Relaxed crystal structures

SrZrSe3 (Pnma), relaxed in HSE06:
{"group": "Pnma", "cell": {"a": 9.022, "b": 3.976, "c": 14.55}, "sites": [["Sr", "4c", 0.4423, 0.25, 0.821], ["Zr", "4c", 0.1711, 0.25, 0.0564], ["Se", "4c", 0.2887, 0.25, 0.2178], ["Se", "4c", 0.1612, 0.25, 0.4859], ["Se", "4c", 0.0163, 0.25, 0.8934]]}

ZrSe2 (P-3m1), relaxed in HSE06:
{"group": "P-3m1", "cell": {"a": 3.797, "c": 6.777}, "sites": [["Zr", "1a", 0, 0, 0], ["Se", "2d", "1/3", "2/3", 0.2302]]}

ZrSe2 (Fd-3m), relaxed in HSE06:
{"group": "Fd-3m", "origin": 2, "cell": {"a": 10.842}, "sites": [["Zr", "16d", 0.5, 0.5, 0.5], ["Se", "32e", 0.2517, 0.2517, 0.2517]]}

ZrSe2 (I41/amd), relaxed in HSE06:
{"group": "I4_1/amd", "origin": 1, "cell": {"a": 5.32, "c": 11.397}, "sites": [["Zr", "4a", 0, 0, 0], ["Se", "8e", 0, 0, 0.2329]]}

ZrSe2 (P63/mmc), relaxed in HSE06:
{"group": "P6_3/mmc", "cell": {"a": 7.633, "c": 13.052}, "sites": [["Zr", "6g", 0.5, 0, 0], ["Zr", "2c", "1/3", "2/3", 0.25], ["Se", "12k", 0.1713, 0.3426, 0.1211], ["Se", "4f", "1/3", "2/3", 0.8825]]}
